Relaxed structures: Cmc21 K2Se3(100) on F-43m CdSe(110)

1 cell of K2Se3(100) on 3 of CdSe(110), with [001] along [1-1-2]; the film is strained by +2.2% and −1.2% in the plane and −0.2% along its normal. The learned potential PET-MAD placed the film on the substrate, for up to three pairs of terminations. DFT then relaxed up to 6 Å on each side of the interface, with the rest of the substrate held and the rest of the film rigid, and the same atoms of each slab alone.

The strained slab of Cmc21 K2Se3(100) alone (24 K and 36 Se atoms), relaxed in r2SCAN+rVV10:
60
Lattice="4.3211 6.1109 0 -8.6421 6.1109 0 0 0 35.84" pbc="T T F"
Se -3.516 4.902 6.625
Se -4.622 10.282 6.629
K -5.31 7.397 8.2
K -1.684 9.419 8.211
Se -2.402 5.937 8.413
Se -4.025 11.679 8.419
K -2.061 2.754 8.607
K 1.502 4.82 8.598
Se 0.713 2.178 10.347
Se -3.668 5.276 10.337
Se 0.02 7.232 10.341
Se -4.235 10.264 10.342
Se 1.94 3.095 12.216
K -0.981 4.602 12.212
K -6.376 5.877 12.215
K 2.887 6.469 12.212
K -2.756 7.9 12.213
Se 0.458 8.693 12.213
Se 0.705 2.25 14.087
Se -3.606 5.298 14.147
Se 0.108 7.239 14.087
Se -4.219 10.297 14.144
K -2.055 2.822 16.021
K 1.565 4.845 16.02
Se -2.381 6.15 16.022
K -5.302 7.657 16.018
K -1.435 9.524 16.018
Se -3.863 11.749 16.02
Se -3.616 5.305 17.894
Se -4.213 10.295 17.893
Se 0.715 2.243 17.953
Se 0.103 7.241 17.95
Se 1.94 3.095 19.828
K -0.981 4.602 19.825
K -6.376 5.877 19.827
K 2.887 6.469 19.824
K -2.756 7.9 19.826
Se 0.458 8.693 19.826
Se 0.705 2.25 21.7
Se 0.108 7.239 21.699
Se -3.606 5.298 21.759
Se -4.219 10.297 21.756
K -2.055 2.822 23.633
K 1.565 4.845 23.632
Se -2.381 6.15 23.634
K -5.302 7.657 23.631
K -1.435 9.524 23.63
Se -3.863 11.749 23.632
Se 0.682 2.23 25.52
Se -3.597 5.252 25.516
Se 0.081 7.235 25.518
Se -4.286 10.309 25.519
K -6.38 5.821 27.249
K -2.813 7.882 27.252
Se 1.905 2.882 27.47
Se 0.295 8.625 27.454
K -1 4.348 27.649
K 2.633 6.356 27.628
Se 0.784 1.832 29.248
Se -0.304 7.228 29.246
